Relaxed structures from a DFT study of B(OMe)3 adsorbed on α-cristobalite SiO2(101) with 4.9 single silanols per nm²

They can include metastable forms and reference structures, such as a clean host or a free molecule. Learned potentials proposed many of the starting structures, and made any amorphous part.

A slab (BC3H25O67Si32), relaxed in r2SCAN+rVV10 with the first 40 atoms held:
128
Lattice="12.8567 0 0 -2.0524 12.6918 0 0 0 29" pbc="T T F"
H 7.08 2.814 5
H 3.353 5.987 5
H -0.375 9.16 5
H 8.755 12.333 5
H 1.73 0.184 5.474
H 10.859 3.357 5.474
H 7.132 6.53 5.474
H 3.405 9.703 5.474
O 5.86 1.102 6.332
O 2.133 4.275 6.332
O 11.262 7.448 6.332
O 7.535 10.621 6.332
Si 6.589 2.542 6.355
Si 2.862 5.715 6.355
Si -0.866 8.888 6.355
Si 8.264 12.061 6.355
Si 2.254 0.294 6.843
O 9.267 0.518 6.773
Si 11.383 3.467 6.843
O 5.539 3.691 6.773
Si 7.656 6.64 6.843
O 1.812 6.864 6.773
Si 3.929 9.813 6.843
O 10.941 10.037 6.773
O 0 2.816 6.898
O 9.129 5.989 6.898
O 5.402 9.162 6.898
O 1.675 12.335 6.898
Si 5.232 0.017 7.345
O 2.383 1.84 7.29
Si 1.505 3.19 7.345
O 11.512 5.013 7.29
Si 10.634 6.363 7.345
O 7.785 8.186 7.29
Si 6.907 9.536 7.345
O 4.058 11.358 7.29
O 7.806 2.577 7.414
O 4.078 5.75 7.414
O 0.351 8.923 7.414
O 9.48 12.096 7.414
Si 9.101 1.719 7.847
Si 5.379 4.894 7.843
Si 1.651 8.063 7.85
Si 10.779 11.24 7.843
O 10.409 2.669 7.866
O 6.681 5.848 7.863
O 2.952 9.021 7.864
O -0.773 12.192 7.867
O 5.264 0.62 8.843
O 1.518 3.79 8.849
O 10.686 7.009 8.82
O 6.942 10.177 8.827
O 8.863 1.146 9.336
O 5.19 4.311 9.333
O 1.467 7.468 9.339
O 10.57 10.66 9.334
O 9.36 5.261 10.244
O 5.544 8.475 10.232
Si 4.681 0.396 10.33
Si 0.956 3.552 10.347
Si 10.088 6.702 10.281
Si 6.318 9.892 10.284
O 0.19 2.128 10.388
O 1.831 11.683 10.375
O 3.693 1.616 10.688
O -0.071 4.741 10.725
O 9.004 7.845 10.653
O 5.302 11.079 10.682
Si 9.47 1.287 10.827
Si 5.785 4.506 10.824
Si 2.02 7.663 10.848
Si -1.732 10.808 10.841
O 10.934 0.612 10.865
O 7.251 3.849 10.949
O 3.486 7.007 11.014
O -0.266 10.15 10.977
O 5.925 6.069 11.213
O 2.153 9.227 11.223
O 9.619 2.833 11.276
Si 8.779 4.208 11.333
Si 5.016 7.403 11.33
O -1.615 12.346 11.323
O 5.882 0.405 11.417
Si 12.417 1.02 11.378
O 2.166 3.595 11.417
O 11.264 6.757 11.383
O 7.503 9.86 11.389
Si 1.25 10.559 11.379
O 8.494 0.502 11.847
Si 3.499 2.777 11.806
O 4.783 3.759 11.837
Si -0.269 5.921 11.821
Si 8.828 9.011 11.755
O 10.105 10.006 11.811
Si 5.144 12.235 11.81
O 0.996 6.924 11.851
O 8.97 4.801 12.834
O 5.114 8.036 12.824
O 12.392 1.63 12.875
O 1.349 11.128 12.895
H 8.729 5.716 13.014
H 5.997 8.156 13.191
O 8.633 8.294 13.205
O 3.293 2.156 13.289
O -0.432 5.368 13.33
O 5.014 11.615 13.302
H -1.368 8.509 13.412
H 4.308 10.979 13.444
H 11.76 4.689 13.479
H 0.655 10.85 13.516
H 12.368 0.986 13.6
H 4.052 1.692 13.653
H 1.919 0.252 13.936
H 9.02 8.815 13.932
H 8.31 11.713 13.852
H 0.101 8.431 14.408
C -0.922 8.796 14.363
O -0.871 10.23 14.475
O 9.622 10.358 14.748
B 10.848 10.964 14.662
C 8.443 11.183 14.798
O -1.923 12.319 14.805
C 1.426 0.246 14.905
H 7.592 10.524 14.954
H 1.268 1.274 15.22
H 11.36 8.369 15.186
H 8.513 11.901 15.613
H -0.013 12.412 15.637

A slab (BC3H25O67Si32), relaxed in r2SCAN+rVV10 with the first 40 atoms held:
128
Lattice="12.8567 0 0 -2.0524 12.6918 0 0 0 29" pbc="T T F"
H 7.08 2.814 5
H 3.353 5.987 5
H -0.375 9.16 5
H 8.755 12.333 5
H 1.73 0.184 5.474
H 10.859 3.357 5.474
H 7.132 6.53 5.474
H 3.405 9.703 5.474
O 5.86 1.102 6.332
O 2.133 4.275 6.332
O 11.262 7.448 6.332
O 7.535 10.621 6.332
Si 6.589 2.542 6.355
Si 2.862 5.715 6.355
Si -0.866 8.888 6.355
Si 8.264 12.061 6.355
Si 2.254 0.294 6.843
O 9.267 0.518 6.773
Si 11.383 3.467 6.843
O 5.539 3.691 6.773
Si 7.656 6.64 6.843
O 1.812 6.864 6.773
Si 3.929 9.813 6.843
O 10.941 10.037 6.773
O 0 2.816 6.898
O 9.129 5.989 6.898
O 5.402 9.162 6.898
O 1.675 12.335 6.898
Si 5.232 0.017 7.345
O 2.383 1.84 7.29
Si 1.505 3.19 7.345
O 11.512 5.013 7.29
Si 10.634 6.363 7.345
O 7.785 8.186 7.29
Si 6.907 9.536 7.345
O 4.058 11.358 7.29
O 7.806 2.577 7.414
O 4.078 5.75 7.414
O 0.351 8.923 7.414
O 9.48 12.096 7.414
Si 9.108 1.72 7.849
Si 1.649 8.068 7.841
Si 10.776 11.237 7.843
O 10.408 2.677 7.863
Si 5.378 4.893 7.856
O 6.68 5.847 7.864
O 2.954 9.019 7.866
O -0.774 12.188 7.865
O 5.261 0.613 8.848
O 1.52 3.833 8.827
O 10.657 7.019 8.815
O 6.951 10.143 8.84
O 8.936 1.138 9.342
O 1.431 7.492 9.332
O 10.546 10.634 9.32
O 5.192 4.335 9.364
O 9.235 5.329 10.222
Si 4.662 0.391 10.329
O 0.179 2.128 10.286
Si 0.904 3.57 10.294
Si 10.011 6.748 10.263
O 5.525 8.509 10.32
Si 6.333 9.913 10.31
O 1.8 11.684 10.374
O 8.988 7.938 10.637
O 5.34 11.14 10.642
O 3.657 1.61 10.665
O -0.145 4.74 10.668
Si 1.961 7.671 10.843
Si -1.744 10.818 10.82
Si 9.474 1.352 10.856
Si 5.708 4.531 10.889
O -0.284 10.134 10.936
O 3.421 7.006 11.009
O 10.939 0.706 11.051
O 7.179 3.901 11.084
O 9.592 2.921 11.219
O -1.577 12.375 11.197
Si 8.725 4.274 11.347
O 5.814 6.089 11.305
O 2.101 9.218 11.293
O 5.842 0.41 11.435
Si 12.482 1.05 11.368
O 2.099 3.623 11.386
O 11.192 6.75 11.363
Si 4.935 7.444 11.383
O 7.495 9.908 11.437
Si 1.21 10.569 11.381
O 8.434 0.605 11.833
Si 3.406 2.757 11.776
Si -0.348 5.906 11.771
O 0.931 6.904 11.823
Si 8.835 9.066 11.794
O 10.099 10.072 11.83
Si 5.136 12.271 11.787
O 4.677 3.752 11.867
O 8.894 4.941 12.823
O 5.03 8.133 12.849
O -0.234 1.625 12.874
O 1.253 11.189 12.882
H 0.655 1.815 13.194
O 3.047 2.088 13.218
H 9.781 4.929 13.204
O -0.598 5.278 13.242
O 4.946 11.578 13.239
H 8.35 7.525 13.331
O 8.759 8.394 13.266
H 5.368 10.719 13.347
H 3.467 1.249 13.432
H -0.894 8.347 13.398
H 4.348 7.928 13.508
H 1.083 10.547 13.59
H 2.819 5.573 13.698
H -0.071 5.711 13.937
H 3.219 10.215 14.209
C -0.667 8.583 14.438
O 0.733 8.88 14.582
C 2.342 5.566 14.681
O 1.312 6.57 14.731
B 1.667 7.89 14.692
H -1.22 9.474 14.726
H 1.861 4.603 14.834
O 2.99 8.225 14.808
H -0.956 7.75 15.079
C 3.345 9.59 15.09
H 4.393 9.588 15.386
H 3.087 5.742 15.455
H 2.738 9.976 15.909

A slab (BC3H25O67Si32), relaxed in r2SCAN+rVV10 with the first 40 atoms held:
128
Lattice="12.8567 0 0 -2.0524 12.6918 0 0 0 29" pbc="T T F"
H 7.08 2.814 5
H 3.353 5.987 5
H -0.375 9.16 5
H 8.755 12.333 5
H 1.73 0.184 5.474
H 10.859 3.357 5.474
H 7.132 6.53 5.474
H 3.405 9.703 5.474
O 5.86 1.102 6.332
O 2.133 4.275 6.332
O 11.262 7.448 6.332
O 7.535 10.621 6.332
Si 6.589 2.542 6.355
Si 2.862 5.715 6.355
Si -0.866 8.888 6.355
Si 8.264 12.061 6.355
Si 2.254 0.294 6.843
O 9.267 0.518 6.773
Si 11.383 3.467 6.843
O 5.539 3.691 6.773
Si 7.656 6.64 6.843
O 1.812 6.864 6.773
Si 3.929 9.813 6.843
O 10.941 10.037 6.773
O 0 2.816 6.898
O 9.129 5.989 6.898
O 5.402 9.162 6.898
O 1.675 12.335 6.898
Si 5.232 0.017 7.345
O 2.383 1.84 7.29
Si 1.505 3.19 7.345
O 11.512 5.013 7.29
Si 10.634 6.363 7.345
O 7.785 8.186 7.29
Si 6.907 9.536 7.345
O 4.058 11.358 7.29
O 7.806 2.577 7.414
O 4.078 5.75 7.414
O 0.351 8.923 7.414
O 9.48 12.096 7.414
Si 9.106 1.716 7.849
Si 1.652 8.068 7.848
Si 10.777 11.24 7.836
O 10.406 2.675 7.864
Si 5.379 4.892 7.856
O 6.68 5.848 7.863
O 2.954 9.022 7.864
O -0.774 12.19 7.865
O 5.274 0.629 8.838
O 1.512 3.825 8.832
O 10.632 7.002 8.831
O 6.942 10.178 8.822
O 8.925 1.099 9.328
O 10.548 10.63 9.308
O 5.203 4.327 9.361
O 1.465 7.508 9.351
O 5.525 8.488 10.236
Si 4.661 0.403 10.309
O 0.142 2.152 10.312
Si 0.905 3.576 10.306
O 9.257 5.326 10.297
Si 10.018 6.752 10.303
Si 6.296 9.913 10.271
O 1.79 11.698 10.327
O 3.658 1.623 10.637
O 5.268 11.103 10.628
O -0.123 4.762 10.688
O 8.99 7.935 10.698
Si 9.458 1.299 10.845
Si -1.743 10.833 10.801
Si 5.72 4.516 10.889
Si 1.981 7.711 10.87
O -0.289 10.148 10.947
O 10.926 0.655 11.042
O 7.188 3.886 11.095
O 3.446 7.073 11.076
O 9.591 2.869 11.184
O -1.571 12.391 11.177
O 5.835 6.081 11.282
O 2.103 9.264 11.302
O 5.83 0.401 11.424
Si 12.457 1.045 11.367
O 2.099 3.609 11.394
Si 8.739 4.226 11.375
O 11.218 6.787 11.386
Si 4.986 7.449 11.359
O 7.459 9.917 11.392
Si 1.206 10.611 11.364
O 8.42 0.55 11.826
Si 3.413 2.748 11.775
Si -0.323 5.932 11.783
O 0.943 6.94 11.839
Si 8.805 9.117 11.791
O 10.084 10.107 11.809
Si 5.106 12.232 11.786
O 4.682 3.747 11.861
O 5.122 8.144 12.833
O 1.253 11.287 12.842
O 12.57 1.579 12.893
O 8.944 4.782 12.887
H 0.573 1.897 13.192
O 3.074 2.041 13.2
H 9.843 4.705 13.229
O -0.542 5.258 13.243
H 5.998 8.12 13.238
H 4.799 10.585 13.241
O 4.966 11.533 13.239
O 8.593 8.54 13.291
H 3.453 1.169 13.357
H 0.911 10.722 13.556
H -1.31 11.205 13.815
H 9.278 8.812 13.925
H -0.503 5.895 13.973
H 1.486 7.564 14.136
H 9.913 6.732 14.527
H 2.365 9.066 14.486
H 9.936 11.306 14.541
O 0.331 9.249 14.579
C 10.941 10.914 14.672
C 1.514 8.449 14.769
B -0.904 8.702 14.793
O 10.833 9.484 14.773
O -1.025 7.364 15.056
C 10.548 6.818 15.409
H -1.477 11.315 15.586
H 10.728 5.83 15.829
H 1.6 8.158 15.816
H 10.058 7.447 16.152

A slab (BC3H25O67Si32), relaxed in r2SCAN+rVV10 with the first 40 atoms held:
128
Lattice="12.8567 0 0 -2.0524 12.6918 0 0 0 29" pbc="T T F"
H 7.08 2.814 5
H 3.353 5.987 5
H -0.375 9.16 5
H 8.755 12.333 5
H 1.73 0.184 5.474
H 10.859 3.357 5.474
H 7.132 6.53 5.474
H 3.405 9.703 5.474
O 5.86 1.102 6.332
O 2.133 4.275 6.332
O 11.262 7.448 6.332
O 7.535 10.621 6.332
Si 6.589 2.542 6.355
Si 2.862 5.715 6.355
Si -0.866 8.888 6.355
Si 8.264 12.061 6.355
Si 2.254 0.294 6.843
O 9.267 0.518 6.773
Si 11.383 3.467 6.843
O 5.539 3.691 6.773
Si 7.656 6.64 6.843
O 1.812 6.864 6.773
Si 3.929 9.813 6.843
O 10.941 10.037 6.773
O 0 2.816 6.898
O 9.129 5.989 6.898
O 5.402 9.162 6.898
O 1.675 12.335 6.898
Si 5.232 0.017 7.345
O 2.383 1.84 7.29
Si 1.505 3.19 7.345
O 11.512 5.013 7.29
Si 10.634 6.363 7.345
O 7.785 8.186 7.29
Si 6.907 9.536 7.345
O 4.058 11.358 7.29
O 7.806 2.577 7.414
O 4.078 5.75 7.414
O 0.351 8.923 7.414
O 9.48 12.096 7.414
Si 9.104 1.718 7.854
O 10.407 2.673 7.864
Si 5.378 4.892 7.854
O 6.68 5.848 7.863
Si 1.65 8.065 7.853
O 2.953 9.02 7.864
Si 10.78 11.239 7.855
O -0.774 12.193 7.863
O 5.248 0.656 8.825
O 1.525 3.835 8.822
O 10.646 6.998 8.827
O 6.93 10.179 8.822
O 8.897 1.147 9.352
O 5.193 4.326 9.357
O 1.456 7.493 9.352
O 10.595 10.676 9.358
O 0.054 2.163 10.207
O 5.46 8.51 10.223
O 1.731 11.689 10.243
Si 4.57 0.414 10.263
Si 0.84 3.581 10.257
O 9.191 5.333 10.251
Si 9.972 6.753 10.268
Si 6.244 9.929 10.253
O 3.556 1.625 10.594
O -0.179 4.788 10.593
O 8.952 7.96 10.602
O 5.22 11.135 10.576
Si 9.366 1.347 10.891
Si 5.649 4.536 10.899
Si 1.918 7.701 10.892
Si 11.051 10.884 10.901
O 10.842 0.74 11.115
O 3.393 7.102 11.143
O 7.119 3.931 11.165
O -0.335 10.282 11.163
O 9.483 2.909 11.277
O 5.763 6.102 11.28
O 2.031 9.266 11.27
O -1.696 12.449 11.285
O 5.73 0.432 11.392
Si 12.384 1.139 11.357
O 1.994 3.597 11.391
Si 8.67 4.298 11.395
O 11.134 6.778 11.395
Si 4.939 7.485 11.374
O 7.398 9.95 11.386
Si 1.215 10.653 11.386
Si 3.321 2.743 11.746
Si -0.404 5.908 11.745
Si 8.721 9.088 11.743
Si 4.993 12.246 11.736
O 8.318 0.546 11.831
O 4.585 3.749 11.831
O 0.868 6.905 11.831
O 9.993 10.082 11.826
O -0.273 1.881 12.794
O 5.167 8.202 12.823
O 1.461 11.339 12.846
O 8.913 4.981 12.854
O 4.639 11.491 13.137
H 0.594 1.793 13.211
O 2.987 2.02 13.164
H 9.825 4.95 13.179
O -0.754 5.184 13.161
H 6.066 8.147 13.175
O 8.36 8.38 13.165
H 4.948 10.582 13.237
H 2.374 11.307 13.167
H 3.348 1.139 13.316
H -0.383 4.308 13.323
H 8.401 11.74 13.286
H 8.772 7.534 13.365
C 8.106 11.808 14.335
H 7.025 11.704 14.408
H 10.652 3.028 14.751
O 10.496 0.396 14.858
H 8.596 11.007 14.892
H -0.173 11.996 14.886
O 10.695 12.401 15.058
B 11.786 0.668 15.202
H 1.513 0.998 15.319
C -0.823 12.647 15.471
O 12.107 1.896 15.711
C 11.099 2.899 15.741
H 11.569 3.828 16.058
H 10.304 2.634 16.441
H -0.707 12.411 16.531

A slab (H16O64Si32), relaxed in r2SCAN+rVV10 with the first 40 atoms held:
112
Lattice="12.8567 0 0 -2.0524 12.6918 0 0 0 25" pbc="T T F"
H 7.08 2.814 5
H 3.353 5.987 5
H -0.375 9.16 5
H 8.755 12.333 5
H 1.73 0.184 5.474
H 10.859 3.357 5.474
H 7.132 6.53 5.474
H 3.405 9.703 5.474
O 5.86 1.102 6.332
O 2.133 4.275 6.332
O 11.262 7.448 6.332
O 7.535 10.621 6.332
Si 6.589 2.542 6.355
Si 2.862 5.715 6.355
Si -0.866 8.888 6.355
Si 8.264 12.061 6.355
Si 2.254 0.294 6.843
O 9.267 0.518 6.773
Si 11.383 3.467 6.843
O 5.539 3.691 6.773
Si 7.656 6.64 6.843
O 1.812 6.864 6.773
Si 3.929 9.813 6.843
O 10.941 10.037 6.773
O 0 2.816 6.898
O 9.129 5.989 6.898
O 5.402 9.162 6.898
O 1.675 12.335 6.898
Si 5.232 0.017 7.345
O 2.383 1.84 7.29
Si 1.505 3.19 7.345
O 11.512 5.013 7.29
Si 10.634 6.363 7.345
O 7.785 8.186 7.29
Si 6.907 9.536 7.345
O 4.058 11.358 7.29
O 7.806 2.577 7.414
O 4.078 5.75 7.414
O 0.351 8.923 7.414
O 9.48 12.096 7.414
Si 1.65 8.066 7.85
Si 10.776 11.238 7.846
Si 9.106 1.719 7.853
O 10.408 2.675 7.864
Si 5.375 4.892 7.852
O 6.681 5.844 7.864
O 2.954 9.02 7.865
O -0.774 12.188 7.866
O 5.276 0.632 8.835
O 1.516 3.826 8.829
O 10.668 6.991 8.83
O 6.946 10.168 8.828
O 10.549 10.648 9.332
O 8.919 1.149 9.351
O 5.159 4.335 9.353
O 1.454 7.507 9.352
O 5.537 8.453 10.222
Si 4.645 0.382 10.296
O 0.137 2.137 10.281
Si 0.893 3.569 10.294
O 9.239 5.305 10.257
Si 10.034 6.714 10.281
Si 6.298 9.883 10.273
O 1.771 11.676 10.272
O 3.638 1.594 10.636
O 8.994 7.905 10.632
O 5.268 11.066 10.639
O -0.132 4.759 10.665
Si 11.092 10.837 10.841
Si 9.426 1.325 10.882
Si 5.688 4.496 10.875
Si 1.963 7.687 10.877
O 7.159 3.857 11.019
O -0.301 10.173 10.987
O 10.901 0.7 11.069
O 3.438 7.061 11.058
O -1.624 12.391 11.24
O 9.535 2.882 11.302
O 5.823 6.055 11.304
O 2.084 9.245 11.307
Si 1.214 10.605 11.342
O 5.808 0.359 11.416
Si 12.439 1.074 11.378
O 2.085 3.591 11.386
Si 8.688 4.25 11.363
O 11.192 6.732 11.403
Si 4.975 7.429 11.35
O 7.464 9.874 11.398
Si 8.81 9.055 11.748
O 8.392 0.529 11.829
Si 3.391 2.724 11.771
Si -0.327 5.903 11.803
O 0.934 6.912 11.842
O 10.071 10.058 11.834
Si 5.087 12.203 11.788
O 4.667 3.716 11.854
O 5.111 8.148 12.813
O 1.34 11.338 12.795
O 12.569 1.686 12.871
O 8.9 4.86 12.854
H 8.682 5.784 13.015
H 0.6 1.877 13.2
O 3.046 2.016 13.193
H 5.98 8.111 13.225
O 8.585 8.287 13.178
H 4.793 10.55 13.241
O 4.938 11.502 13.239
O -0.46 5.286 13.289
H 3.429 1.147 13.35
H 11.666 4.683 13.454
H 1.382 10.786 13.578
H 9.018 8.65 13.953
